Relaxed structures from a DFT study of these cases:
- a single Mo adatom on bare C54-TiSi2(001)
- a 2-atom Mo cluster on bare C54-TiSi2(001)
- a 3-atom Mo cluster on bare C54-TiSi2(001)
- a 4-atom Mo cluster on bare C54-TiSi2(001)
- a 5-atom Mo cluster on bare C54-TiSi2(001)
- a 6-atom Mo cluster on bare C54-TiSi2(001)

They can include metastable forms and reference structures, such as a clean host or a free molecule. Learned potentials proposed many of the starting structures, and made any amorphous part.

A slab (Mo4Si64Ti32, net moment 1.7 μB), relaxed in r2SCAN+rVV10 with the first 48 atoms held:
100
Lattice="12.5473 0 0 -1.763 12.492 0 0 0 25" pbc="T T F"
Si 4.962 0.254 2
Ti 2.242 0.781 2
Si 12.07 1.307 2
Si 9.447 1.816 2
Ti 6.727 2.342 2
Si 4.008 2.869 2
Si 1.384 3.377 2
Ti 11.212 3.904 2
Si 8.493 4.43 2
Si 5.869 4.938 2
Ti 3.15 5.465 2
Si 0.43 5.992 2
Si 10.354 6.5 2
Ti 7.634 7.027 2
Si 4.915 7.553 2
Si 2.292 8.062 2
Ti -0.428 8.588 2
Si 9.4 9.115 2
Si 6.776 9.623 2
Ti 4.057 10.15 2
Si 1.338 10.676 2
Si -1.286 11.184 2
Ti 8.542 11.711 2
Si 5.822 12.238 2
Ti 0 0 4.127
Si 9.828 0.527 4.127
Si 7.204 1.035 4.127
Ti 4.485 1.562 4.127
Si 1.765 2.088 4.127
Si 11.689 2.596 4.127
Ti 8.97 3.123 4.127
Si 6.25 3.65 4.127
Si 3.627 4.158 4.127
Ti 0.907 4.684 4.127
Si 10.735 5.211 4.127
Si 8.111 5.719 4.127
Ti 5.392 6.246 4.127
Si 2.673 6.773 4.127
Si 0.049 7.281 4.127
Ti 9.877 7.807 4.127
Si 7.158 8.334 4.127
Si 4.534 8.842 4.127
Ti 1.814 9.369 4.127
Si -0.905 9.896 4.127
Si 9.019 10.404 4.127
Ti 6.299 10.93 4.127
Si 3.58 11.457 4.127
Si 0.956 11.965 4.127
Ti 6.274 0 6.16
Ti -0.882 6.246 6.237
Si 3.523 0.565 6.274
Si 0.919 1.046 6.263
Ti 10.761 1.579 6.341
Si 8.055 2.117 6.283
Si 5.388 2.63 6.269
Ti 2.693 3.098 6.302
Si -0.032 3.684 6.278
Si 9.889 4.198 6.26
Ti 7.191 4.702 6.333
Si 4.481 5.19 6.312
Si 1.864 5.67 6.28
Si 8.921 6.821 6.281
Si 6.303 7.302 6.312
Ti 3.593 7.79 6.333
Si 0.895 8.294 6.26
Si 10.816 8.808 6.278
Ti 8.091 9.394 6.302
Si 5.396 9.862 6.269
Si 2.729 10.375 6.283
Ti 0.023 10.913 6.342
Si 9.866 11.446 6.263
Si 7.261 11.927 6.273
Si 5.831 1.245 8.186
Si 4.953 11.247 8.186
Si 11.285 0.048 8.388
Ti 8.472 0.73 8.383
Ti 0.367 2.37 8.391
Si 10.258 3.114 8.393
Si 2.199 4.395 8.423
Si -0.444 4.982 8.403
Ti 9.394 5.537 8.409
Si 6.662 6.141 8.431
Si 4.122 6.352 8.431
Ti 1.39 6.954 8.409
Si 11.228 7.51 8.403
Si 8.585 8.097 8.423
Si 0.526 9.378 8.393
Ti 10.417 10.122 8.391
Ti 2.312 11.762 8.383
Si -0.5 12.444 8.388
Si 7.719 3.402 8.529
Ti 5.004 3.809 8.488
Ti 5.78 8.683 8.488
Si 3.066 9.089 8.53
Si 3.028 1.917 8.642
Si 7.756 10.576 8.642
Mo 6.949 1.746 10.235
Mo 3.835 10.745 10.234
Mo 4.699 0.931 10.277
Mo 6.086 11.56 10.277

A slab (Mo4Si64Ti32, net moment 0.5 μB), relaxed in r2SCAN+rVV10 with the first 48 atoms held:
100
Lattice="12.5473 0 0 -1.763 12.492 0 0 0 25" pbc="T T F"
Si 4.962 0.254 2
Ti 2.242 0.781 2
Si 12.07 1.307 2
Si 9.447 1.816 2
Ti 6.727 2.342 2
Si 4.008 2.869 2
Si 1.384 3.377 2
Ti 11.212 3.904 2
Si 8.493 4.43 2
Si 5.869 4.938 2
Ti 3.15 5.465 2
Si 0.43 5.992 2
Si 10.354 6.5 2
Ti 7.634 7.027 2
Si 4.915 7.553 2
Si 2.292 8.062 2
Ti -0.428 8.588 2
Si 9.4 9.115 2
Si 6.776 9.623 2
Ti 4.057 10.15 2
Si 1.338 10.676 2
Si -1.286 11.184 2
Ti 8.542 11.711 2
Si 5.822 12.238 2
Ti 0 0 4.127
Si 9.828 0.527 4.127
Si 7.204 1.035 4.127
Ti 4.485 1.562 4.127
Si 1.765 2.088 4.127
Si 11.689 2.596 4.127
Ti 8.97 3.123 4.127
Si 6.25 3.65 4.127
Si 3.627 4.158 4.127
Ti 0.907 4.684 4.127
Si 10.735 5.211 4.127
Si 8.111 5.719 4.127
Ti 5.392 6.246 4.127
Si 2.673 6.773 4.127
Si 0.049 7.281 4.127
Ti 9.877 7.807 4.127
Si 7.158 8.334 4.127
Si 4.534 8.842 4.127
Ti 1.814 9.369 4.127
Si -0.905 9.896 4.127
Si 9.019 10.404 4.127
Ti 6.299 10.93 4.127
Si 3.58 11.457 4.127
Si 0.956 11.965 4.127
Si 0.902 1.092 6.243
Ti 2.682 3.115 6.231
Ti -0.854 6.251 6.244
Si 0.922 8.296 6.249
Si 3.539 0.576 6.282
Ti 10.75 1.593 6.32
Si 8.043 2.085 6.283
Si 5.421 2.553 6.273
Si -0.059 3.7 6.274
Si 9.876 4.21 6.269
Ti 7.169 4.681 6.307
Si 4.471 5.162 6.252
Si 1.86 5.67 6.279
Si 8.918 6.791 6.294
Si 6.344 7.259 6.292
Ti 3.606 7.791 6.34
Si 10.848 8.776 6.272
Ti 8.127 9.378 6.265
Si 5.347 9.919 6.282
Si 2.742 10.403 6.273
Ti 0.021 10.933 6.342
Si 9.853 11.484 6.264
Si 7.209 11.942 6.305
Ti 4.509 12.475 6.292
Ti 10.491 10.172 8.316
Si 1.228 0.007 8.372
Si 11.307 0.147 8.442
Ti 8.526 0.766 8.411
Si 5.696 1.273 8.406
Si 3.077 1.886 8.427
Ti 0.352 2.41 8.392
Si 10.195 3.054 8.373
Si 7.652 3.27 8.387
Ti 4.932 3.818 8.408
Si 2.233 4.322 8.421
Si -0.458 5.037 8.43
Ti 9.363 5.511 8.445
Si 4.11 6.256 8.373
Ti 1.431 6.962 8.38
Si 8.797 8.108 8.438
Ti 5.911 8.612 8.428
Si 3.103 9.322 8.416
Si 0.571 9.363 8.391
Si 7.805 10.786 8.448
Ti 2.099 11.716 8.377
Si 11.295 7.481 8.488
Si 6.617 5.907 8.554
Si 4.723 11.401 8.671
Mo 7.348 7.573 10.258
Mo 6.328 10.295 10.255
Mo 8.966 9.679 10.583
Mo 7.606 9.249 12.139

A slab (Mo4Si64Ti32, net moment 1.1 μB), relaxed in r2SCAN+rVV10 with the first 48 atoms held:
100
Lattice="12.5473 0 0 -1.763 12.492 0 0 0 25" pbc="T T F"
Si 4.962 0.254 2
Ti 2.242 0.781 2
Si 12.07 1.307 2
Si 9.447 1.816 2
Ti 6.727 2.342 2
Si 4.008 2.869 2
Si 1.384 3.377 2
Ti 11.212 3.904 2
Si 8.493 4.43 2
Si 5.869 4.938 2
Ti 3.15 5.465 2
Si 0.43 5.992 2
Si 10.354 6.5 2
Ti 7.634 7.027 2
Si 4.915 7.553 2
Si 2.292 8.062 2
Ti -0.428 8.588 2
Si 9.4 9.115 2
Si 6.776 9.623 2
Ti 4.057 10.15 2
Si 1.338 10.676 2
Si -1.286 11.184 2
Ti 8.542 11.711 2
Si 5.822 12.238 2
Ti 0 0 4.127
Si 9.828 0.527 4.127
Si 7.204 1.035 4.127
Ti 4.485 1.562 4.127
Si 1.765 2.088 4.127
Si 11.689 2.596 4.127
Ti 8.97 3.123 4.127
Si 6.25 3.65 4.127
Si 3.627 4.158 4.127
Ti 0.907 4.684 4.127
Si 10.735 5.211 4.127
Si 8.111 5.719 4.127
Ti 5.392 6.246 4.127
Si 2.673 6.773 4.127
Si 0.049 7.281 4.127
Ti 9.877 7.807 4.127
Si 7.158 8.334 4.127
Si 4.534 8.842 4.127
Ti 1.814 9.369 4.127
Si -0.905 9.896 4.127
Si 9.019 10.404 4.127
Ti 6.299 10.93 4.127
Si 3.58 11.457 4.127
Si 0.956 11.965 4.127
Si 8.149 1.995 6.241
Si 1.841 5.704 6.241
Ti 3.603 7.798 6.21
Ti 8.096 9.371 6.249
Si 5.415 9.824 6.221
Si 9.865 11.436 6.248
Si 7.264 11.895 6.247
Ti 6.225 0.076 6.303
Si 3.505 0.464 6.262
Si 0.942 1.035 6.301
Ti 10.773 1.558 6.322
Si 5.369 2.706 6.262
Si -0.058 3.664 6.301
Si 9.946 4.188 6.274
Si 4.456 5.274 6.319
Ti 11.65 6.266 6.273
Si 8.913 6.819 6.297
Si 6.335 7.3 6.269
Si 0.878 8.338 6.252
Si 10.797 8.844 6.251
Si 2.744 10.357 6.272
Ti 0.03 10.908 6.306
Ti 2.71 3.085 6.418
Ti 7.207 4.666 6.435
Si 4.284 1.538 8.246
Si 4.896 11.063 8.18
Si 11.403 0.08 8.342
Mo 6.775 2.259 8.286
Si 9.263 3.087 8.314
Ti 1.263 6.99 8.343
Si 11.201 7.694 8.347
Ti 8.645 0.541 8.421
Ti 0.297 2.345 8.422
Si 2.094 4.642 8.42
Si -0.427 4.908 8.429
Si 8.597 8.136 8.435
Si 3.025 8.889 8.373
Si 0.474 9.433 8.422
Ti 10.426 10.167 8.384
Si -0.368 12.436 8.419
Ti 4.833 4.079 8.531
Ti 9.524 5.615 8.461
Si 6.617 6.282 8.458
Si 3.943 6.607 8.452
Ti 5.787 8.689 8.482
Si 7.805 10.492 8.548
Ti 2.26 11.502 8.47
Si 2.612 2.655 9.418
Si 7.427 4.361 9.4
Mo 6.006 0.424 9.7
Mo 4.032 10.046 10.193
Mo 6.123 11.168 10.269

A slab (Mo4Si64Ti32), relaxed in RPBE with the first 48 atoms held:
100
Lattice="12.5473 0 0 -1.763 12.492 0 0 0 25" pbc="T T F"
Si 4.962 0.254 2
Ti 2.242 0.781 2
Si 12.07 1.307 2
Si 9.447 1.816 2
Ti 6.727 2.342 2
Si 4.008 2.869 2
Si 1.384 3.377 2
Ti 11.212 3.904 2
Si 8.493 4.43 2
Si 5.869 4.938 2
Ti 3.15 5.465 2
Si 0.43 5.992 2
Si 10.354 6.5 2
Ti 7.634 7.027 2
Si 4.915 7.553 2
Si 2.292 8.062 2
Ti -0.428 8.588 2
Si 9.4 9.115 2
Si 6.776 9.623 2
Ti 4.057 10.15 2
Si 1.338 10.676 2
Si -1.286 11.184 2
Ti 8.542 11.711 2
Si 5.822 12.238 2
Ti 0 0 4.127
Si 9.828 0.527 4.127
Si 7.204 1.035 4.127
Ti 4.485 1.562 4.127
Si 1.765 2.088 4.127
Si 11.689 2.596 4.127
Ti 8.97 3.123 4.127
Si 6.25 3.65 4.127
Si 3.627 4.158 4.127
Ti 0.907 4.684 4.127
Si 10.735 5.211 4.127
Si 8.111 5.719 4.127
Ti 5.392 6.246 4.127
Si 2.673 6.773 4.127
Si 0.049 7.281 4.127
Ti 9.877 7.807 4.127
Si 7.158 8.334 4.127
Si 4.534 8.842 4.127
Ti 1.814 9.369 4.127
Si -0.905 9.896 4.127
Si 9.019 10.404 4.127
Ti 6.299 10.93 4.127
Si 3.58 11.457 4.127
Si 0.956 11.965 4.127
Ti 6.274 0 6.208
Si 3.532 0.56 6.314
Si 0.927 1.035 6.299
Si 8.038 2.129 6.315
Si 5.389 2.637 6.316
Ti 2.694 3.095 6.343
Si -0.031 3.661 6.3
Si 9.898 4.182 6.308
Ti 7.193 4.699 6.349
Si 1.861 5.676 6.317
Ti -0.882 6.246 6.297
Si 8.923 6.816 6.317
Ti 3.592 7.793 6.348
Si 0.887 8.309 6.309
Si 10.815 8.831 6.3
Ti 8.09 9.396 6.343
Si 5.395 9.854 6.316
Si 2.746 10.363 6.315
Si 9.858 11.457 6.299
Si 7.252 11.932 6.313
Ti 10.753 1.579 6.351
Si 4.472 5.206 6.363
Si 6.312 7.286 6.363
Ti 0.031 10.912 6.351
Si 5.824 1.26 8.274
Si 4.961 11.232 8.274
Si 11.267 0.098 8.441
Ti 8.474 0.752 8.441
Si -0.412 4.886 8.438
Si 11.195 7.605 8.438
Ti 2.312 11.74 8.442
Si -0.482 12.394 8.44
Ti 0.376 2.345 8.466
Si 10.237 3.051 8.472
Si 2.205 4.408 8.484
Ti 9.431 5.537 8.483
Si 6.679 6.071 8.513
Si 4.105 6.422 8.513
Ti 1.353 6.955 8.484
Si 8.579 8.084 8.485
Si 0.548 9.44 8.472
Ti 10.409 10.147 8.466
Si 7.688 3.47 8.617
Ti 4.975 3.824 8.579
Ti 5.809 8.668 8.579
Si 3.097 9.022 8.617
Si 3.035 1.871 8.731
Si 7.75 10.62 8.731
Mo 6.996 1.746 10.343
Mo 3.79 10.744 10.343
Mo 4.735 0.887 10.403
Mo 6.051 11.604 10.403

A slab (Mo4Si64Ti32), relaxed in PBEsol with the first 48 atoms held:
100
Lattice="12.5473 0 0 -1.763 12.492 0 0 0 25" pbc="T T F"
Si 4.962 0.254 2
Ti 2.242 0.781 2
Si 12.07 1.307 2
Si 9.447 1.816 2
Ti 6.727 2.342 2
Si 4.008 2.869 2
Si 1.384 3.377 2
Ti 11.212 3.904 2
Si 8.493 4.43 2
Si 5.869 4.938 2
Ti 3.15 5.465 2
Si 0.43 5.992 2
Si 10.354 6.5 2
Ti 7.634 7.027 2
Si 4.915 7.553 2
Si 2.292 8.062 2
Ti -0.428 8.588 2
Si 9.4 9.115 2
Si 6.776 9.623 2
Ti 4.057 10.15 2
Si 1.338 10.676 2
Si -1.286 11.184 2
Ti 8.542 11.711 2
Si 5.822 12.238 2
Ti 0 0 4.127
Si 9.828 0.527 4.127
Si 7.204 1.035 4.127
Ti 4.485 1.562 4.127
Si 1.765 2.088 4.127
Si 11.689 2.596 4.127
Ti 8.97 3.123 4.127
Si 6.25 3.65 4.127
Si 3.627 4.158 4.127
Ti 0.907 4.684 4.127
Si 10.735 5.211 4.127
Si 8.111 5.719 4.127
Ti 5.392 6.246 4.127
Si 2.673 6.773 4.127
Si 0.049 7.281 4.127
Ti 9.877 7.807 4.127
Si 7.158 8.334 4.127
Si 4.534 8.842 4.127
Ti 1.814 9.369 4.127
Si -0.905 9.896 4.127
Si 9.019 10.404 4.127
Ti 6.299 10.93 4.127
Si 3.58 11.457 4.127
Si 0.956 11.965 4.127
Ti 6.273 0 6.153
Si -0.015 3.648 6.249
Si 10.799 8.844 6.249
Si 3.538 0.559 6.277
Si 0.918 1.034 6.254
Ti 10.759 1.577 6.318
Si 8.051 2.122 6.273
Si 5.376 2.64 6.265
Ti 2.693 3.097 6.308
Si 9.886 4.179 6.262
Ti 7.196 4.698 6.318
Si 4.488 5.198 6.314
Si 1.847 5.682 6.269
Ti -0.882 6.246 6.282
Si 8.936 6.809 6.269
Si 6.296 7.295 6.313
Ti 3.588 7.794 6.317
Si 0.898 8.312 6.262
Ti 8.091 9.395 6.308
Si 5.408 9.853 6.265
Si 2.733 10.37 6.273
Ti 0.025 10.915 6.319
Si 9.866 11.458 6.254
Si 7.246 11.933 6.277
Si 5.83 1.256 8.176
Si 4.954 11.238 8.177
Si -0.384 4.843 8.35
Si 11.167 7.649 8.35
Si 11.264 0.099 8.365
Ti 8.458 0.748 8.364
Ti 0.402 2.341 8.373
Si 10.246 3.051 8.392
Si 2.214 4.439 8.399
Ti 9.425 5.52 8.383
Si 6.678 6.096 8.426
Si 4.107 6.397 8.426
Ti 1.359 6.972 8.383
Si 8.571 8.053 8.399
Si 0.537 9.44 8.392
Ti 10.383 10.152 8.373
Ti 2.327 11.744 8.364
Si -0.479 12.394 8.364
Si 7.687 3.426 8.518
Ti 4.985 3.813 8.49
Ti 5.799 8.679 8.49
Si 3.097 9.066 8.518
Si 3.076 1.84 8.603
Si 7.709 10.651 8.602
Mo 6.985 1.718 10.225
Mo 3.799 10.771 10.225
Mo 4.747 0.873 10.272
Mo 6.039 11.617 10.272

A slab (Mo4Si64Ti32), relaxed in RPBE with the first 48 atoms held:
100
Lattice="12.5473 0 0 -1.763 12.492 0 0 0 25" pbc="T T F"
Si 4.962 0.254 2
Ti 2.242 0.781 2
Si 12.07 1.307 2
Si 9.447 1.816 2
Ti 6.727 2.342 2
Si 4.008 2.869 2
Si 1.384 3.377 2
Ti 11.212 3.904 2
Si 8.493 4.43 2
Si 5.869 4.938 2
Ti 3.15 5.465 2
Si 0.43 5.992 2
Si 10.354 6.5 2
Ti 7.634 7.027 2
Si 4.915 7.553 2
Si 2.292 8.062 2
Ti -0.428 8.588 2
Si 9.4 9.115 2
Si 6.776 9.623 2
Ti 4.057 10.15 2
Si 1.338 10.676 2
Si -1.286 11.184 2
Ti 8.542 11.711 2
Si 5.822 12.238 2
Ti 0 0 4.127
Si 9.828 0.527 4.127
Si 7.204 1.035 4.127
Ti 4.485 1.562 4.127
Si 1.765 2.088 4.127
Si 11.689 2.596 4.127
Ti 8.97 3.123 4.127
Si 6.25 3.65 4.127
Si 3.627 4.158 4.127
Ti 0.907 4.684 4.127
Si 10.735 5.211 4.127
Si 8.111 5.719 4.127
Ti 5.392 6.246 4.127
Si 2.673 6.773 4.127
Si 0.049 7.281 4.127
Ti 9.877 7.807 4.127
Si 7.158 8.334 4.127
Si 4.534 8.842 4.127
Ti 1.814 9.369 4.127
Si -0.905 9.896 4.127
Si 9.019 10.404 4.127
Ti 6.299 10.93 4.127
Si 3.58 11.457 4.127
Si 0.956 11.965 4.127
Si 3.539 0.564 6.317
Si 0.91 1.08 6.288
Ti 10.751 1.588 6.322
Si 8.036 2.089 6.324
Si 5.423 2.556 6.314
Ti 2.686 3.115 6.271
Si -0.054 3.69 6.311
Si 9.888 4.189 6.317
Ti 7.173 4.681 6.329
Si 4.466 5.176 6.301
Si 1.859 5.679 6.313
Ti -0.859 6.25 6.284
Si 8.921 6.785 6.343
Si 6.346 7.258 6.328
Si 0.915 8.306 6.288
Si 10.841 8.789 6.31
Ti 8.122 9.381 6.315
Si 5.353 9.918 6.327
Si 2.744 10.396 6.311
Si 9.843 11.491 6.306
Ti 4.509 12.472 6.327
Ti 3.609 7.79 6.359
Ti 0.018 10.935 6.36
Si 7.213 11.939 6.357
Si 0.567 9.404 8.447
Ti 10.479 10.172 8.403
Si -0.541 12.457 8.443
Si 11.268 0.204 8.502
Ti 8.519 0.771 8.499
Si 5.712 1.272 8.475
Si 3.08 1.852 8.482
Ti 0.37 2.405 8.476
Si 10.216 2.978 8.451
Si 7.65 3.306 8.463
Ti 4.919 3.817 8.486
Si 2.226 4.361 8.473
Si -0.437 5.014 8.484
Ti 9.394 5.495 8.526
Si 4.132 6.304 8.459
Ti 1.432 6.976 8.458
Si 11.293 7.506 8.547
Si 8.763 8.099 8.522
Ti 5.912 8.602 8.506
Si 3.123 9.286 8.479
Ti 2.114 11.709 8.456
Si 6.657 5.86 8.624
Si 7.811 10.779 8.571
Si 4.753 11.366 8.718
Mo 7.328 7.525 10.371
Mo 6.304 10.276 10.377
Mo 8.94 9.599 10.772
Mo 7.523 9.198 12.32

A slab (Mo4Si64Ti32), relaxed in PBEsol with the first 48 atoms held:
100
Lattice="12.5473 0 0 -1.763 12.492 0 0 0 25" pbc="T T F"
Si 4.962 0.254 2
Ti 2.242 0.781 2
Si 12.07 1.307 2
Si 9.447 1.816 2
Ti 6.727 2.342 2
Si 4.008 2.869 2
Si 1.384 3.377 2
Ti 11.212 3.904 2
Si 8.493 4.43 2
Si 5.869 4.938 2
Ti 3.15 5.465 2
Si 0.43 5.992 2
Si 10.354 6.5 2
Ti 7.634 7.027 2
Si 4.915 7.553 2
Si 2.292 8.062 2
Ti -0.428 8.588 2
Si 9.4 9.115 2
Si 6.776 9.623 2
Ti 4.057 10.15 2
Si 1.338 10.676 2
Si -1.286 11.184 2
Ti 8.542 11.711 2
Si 5.822 12.238 2
Ti 0 0 4.127
Si 9.828 0.527 4.127
Si 7.204 1.035 4.127
Ti 4.485 1.562 4.127
Si 1.765 2.088 4.127
Si 11.689 2.596 4.127
Ti 8.97 3.123 4.127
Si 6.25 3.65 4.127
Si 3.627 4.158 4.127
Ti 0.907 4.684 4.127
Si 10.735 5.211 4.127
Si 8.111 5.719 4.127
Ti 5.392 6.246 4.127
Si 2.673 6.773 4.127
Si 0.049 7.281 4.127
Ti 9.877 7.807 4.127
Si 7.158 8.334 4.127
Si 4.534 8.842 4.127
Ti 1.814 9.369 4.127
Si -0.905 9.896 4.127
Si 9.019 10.404 4.127
Ti 6.299 10.93 4.127
Si 3.58 11.457 4.127
Si 0.956 11.965 4.127
Si 0.904 1.079 6.243
Ti 2.687 3.115 6.245
Si 0.924 8.305 6.246
Si 3.553 0.552 6.268
Ti 10.758 1.587 6.297
Si 8.055 2.079 6.276
Si 5.412 2.56 6.27
Si -0.041 3.684 6.264
Si 9.871 4.195 6.27
Ti 7.173 4.675 6.296
Si 4.476 5.176 6.254
Si 1.846 5.69 6.266
Ti -0.861 6.251 6.256
Si 8.935 6.778 6.285
Si 6.333 7.255 6.282
Ti 3.603 7.793 6.324
Si 10.832 8.791 6.267
Ti 8.121 9.378 6.26
Si 5.357 9.921 6.29
Si 2.73 10.403 6.265
Ti 0.02 10.932 6.327
Si 9.857 11.483 6.262
Si 7.201 11.95 6.297
Ti 4.508 12.478 6.281
Ti 10.453 10.165 8.321
Si 11.278 0.187 8.427
Ti 8.522 0.759 8.411
Si 5.732 1.292 8.394
Si 3.114 1.811 8.383
Ti 0.388 2.39 8.381
Si 10.224 3.003 8.37
Si 7.651 3.28 8.377
Ti 4.914 3.833 8.392
Si 2.205 4.403 8.379
Si -0.429 4.974 8.396
Ti 9.383 5.499 8.432
Si 4.129 6.309 8.376
Ti 1.417 6.986 8.372
Si 8.75 8.09 8.398
Ti 5.926 8.593 8.41
Si 3.148 9.293 8.397
Si 0.563 9.412 8.369
Si 7.802 10.78 8.444
Ti 2.139 11.71 8.374
Si -0.531 12.444 8.36
Si 6.656 5.885 8.522
Si 11.287 7.542 8.468
Si 4.771 11.373 8.599
Mo 7.34 7.555 10.244
Mo 6.311 10.25 10.228
Mo 8.982 9.629 10.525
Mo 7.565 9.24 12.078

A slab (Mo5Si64Ti32, net moment 1.3 μB), relaxed in r2SCAN+rVV10 with the first 48 atoms held:
101
Lattice="12.5473 0 0 -1.763 12.492 0 0 0 25" pbc="T T F"
Si 4.962 0.254 2
Ti 2.242 0.781 2
Si 12.07 1.307 2
Si 9.447 1.816 2
Ti 6.727 2.342 2
Si 4.008 2.869 2
Si 1.384 3.377 2
Ti 11.212 3.904 2
Si 8.493 4.43 2
Si 5.869 4.938 2
Ti 3.15 5.465 2
Si 0.43 5.992 2
Si 10.354 6.5 2
Ti 7.634 7.027 2
Si 4.915 7.553 2
Si 2.292 8.062 2
Ti -0.428 8.588 2
Si 9.4 9.115 2
Si 6.776 9.623 2
Ti 4.057 10.15 2
Si 1.338 10.676 2
Si -1.286 11.184 2
Ti 8.542 11.711 2
Si 5.822 12.238 2
Ti 0 0 4.127
Si 9.828 0.527 4.127
Si 7.204 1.035 4.127
Ti 4.485 1.562 4.127
Si 1.765 2.088 4.127
Si 11.689 2.596 4.127
Ti 8.97 3.123 4.127
Si 6.25 3.65 4.127
Si 3.627 4.158 4.127
Ti 0.907 4.684 4.127
Si 10.735 5.211 4.127
Si 8.111 5.719 4.127
Ti 5.392 6.246 4.127
Si 2.673 6.773 4.127
Si 0.049 7.281 4.127
Ti 9.877 7.807 4.127
Si 7.158 8.334 4.127
Si 4.534 8.842 4.127
Ti 1.814 9.369 4.127
Si -0.905 9.896 4.127
Si 9.019 10.404 4.127
Ti 6.299 10.93 4.127
Si 3.58 11.457 4.127
Si 0.956 11.965 4.127
Si 8.077 2.026 6.249
Si 9.938 4.129 6.24
Ti -0.863 6.256 6.175
Si 8.85 6.875 6.189
Si 2.725 10.443 6.247
Ti 4.498 12.484 6.229
Si 3.517 0.569 6.281
Si 0.899 1.069 6.284
Si 5.424 2.541 6.31
Ti 2.708 3.127 6.28
Si -0.005 3.63 6.272
Si 4.483 5.175 6.274
Si 1.875 5.662 6.276
Ti 3.627 7.805 6.346
Si 0.903 8.346 6.307
Si 10.768 8.879 6.268
Ti 8.066 9.385 6.258
Si 5.357 9.928 6.28
Si 9.866 11.455 6.3
Si 7.243 11.93 6.28
Ti 10.729 1.572 6.379
Ti 7.192 4.671 6.386
Si 6.321 7.229 6.357
Ti 0.032 10.937 6.355
Si -0.432 4.971 8.229
Ti 9.488 5.6 8.202
Si 11.22 7.544 8.221
Si 7.305 2.86 8.341
Si 11.281 0.096 8.418
Ti 8.554 0.685 8.428
Ti 4.957 3.862 8.434
Si 4.231 6.316 8.382
Ti 1.352 6.948 8.375
Ti 5.764 8.62 8.393
Si 3.053 9.341 8.355
Si 7.584 10.647 8.423
Si 4.925 11.224 8.416
Ti 2.159 11.737 8.395
Si -0.508 12.437 8.388
Si 5.724 1.071 8.502
Si 3.139 1.858 8.451
Ti 0.357 2.408 8.461
Si 8.421 8.247 8.49
Ti 10.396 10.107 8.463
Si 10.082 3.029 8.593
Si 2.316 4.269 8.589
Si 0.545 9.491 8.615
Si 6.732 6.169 8.818
Mo 8.218 4.434 9.861
Mo 9.855 7.118 10.225
Mo 0.741 5.368 10.319
Mo 10.922 4.804 10.361
Mo -0.308 7.671 10.383

A slab (Mo5Si64Ti32), relaxed in r2SCAN+rVV10 with the first 48 atoms held:
101
Lattice="12.5473 0 0 -1.763 12.492 0 0 0 25" pbc="T T F"
Si 4.962 0.254 2
Ti 2.242 0.781 2
Si 12.07 1.307 2
Si 9.447 1.816 2
Ti 6.727 2.342 2
Si 4.008 2.869 2
Si 1.384 3.377 2
Ti 11.212 3.904 2
Si 8.493 4.43 2
Si 5.869 4.938 2
Ti 3.15 5.465 2
Si 0.43 5.992 2
Si 10.354 6.5 2
Ti 7.634 7.027 2
Si 4.915 7.553 2
Si 2.292 8.062 2
Ti -0.428 8.588 2
Si 9.4 9.115 2
Si 6.776 9.623 2
Ti 4.057 10.15 2
Si 1.338 10.676 2
Si -1.286 11.184 2
Ti 8.542 11.711 2
Si 5.822 12.238 2
Ti 0 0 4.127
Si 9.828 0.527 4.127
Si 7.204 1.035 4.127
Ti 4.485 1.562 4.127
Si 1.765 2.088 4.127
Si 11.689 2.596 4.127
Ti 8.97 3.123 4.127
Si 6.25 3.65 4.127
Si 3.627 4.158 4.127
Ti 0.907 4.684 4.127
Si 10.735 5.211 4.127
Si 8.111 5.719 4.127
Ti 5.392 6.246 4.127
Si 2.673 6.773 4.127
Si 0.049 7.281 4.127
Ti 9.877 7.807 4.127
Si 7.158 8.334 4.127
Si 4.534 8.842 4.127
Ti 1.814 9.369 4.127
Si -0.905 9.896 4.127
Si 9.019 10.404 4.127
Ti 6.299 10.93 4.127
Si 3.58 11.457 4.127
Si 0.956 11.965 4.127
Ti 8.088 9.369 6.22
Si 3.539 0.553 6.271
Si 0.921 1.072 6.261
Ti 10.758 1.581 6.303
Si 8.046 2.078 6.305
Si 5.439 2.562 6.276
Ti 2.696 3.123 6.255
Si -0.047 3.684 6.276
Si 9.893 4.168 6.305
Ti 7.181 4.665 6.303
Si 4.471 5.174 6.261
Si 1.853 5.693 6.271
Ti -0.869 6.261 6.286
Si 8.964 6.755 6.29
Si 6.329 7.244 6.276
Ti 3.605 7.793 6.34
Si 0.898 8.326 6.263
Si 10.832 8.815 6.278
Si 5.344 9.923 6.279
Si 2.731 10.412 6.263
Ti 0.024 10.945 6.34
Si 9.847 11.494 6.276
Si 7.212 11.983 6.29
Ti 4.498 12.476 6.286
Si 8.561 8.089 8.303
Si 7.616 10.649 8.303
Si 5.77 1.299 8.395
Si 3.149 1.811 8.394
Ti 0.447 2.412 8.424
Si 10.252 2.958 8.415
Si 7.688 3.288 8.415
Ti 4.946 3.834 8.423
Si 2.244 4.436 8.394
Si -0.378 4.949 8.396
Si 4.155 6.293 8.389
Ti 1.44 6.999 8.384
Ti 5.896 8.602 8.402
Si 3.093 9.319 8.396
Si 0.533 9.419 8.396
Ti 10.281 10.136 8.402
Ti 2.19 11.74 8.384
Si -0.526 12.446 8.388
Si 11.239 0.376 8.514
Ti 8.539 0.729 8.478
Ti 9.4 5.516 8.478
Si 6.7 5.87 8.514
Si 11.323 7.434 8.548
Si 4.853 11.301 8.547
Mo 7.287 7.548 10.284
Mo 9.857 8.479 10.324
Mo 6.321 10.26 10.324
Mo 8.89 11.191 10.284
Mo 8.089 9.369 11.716
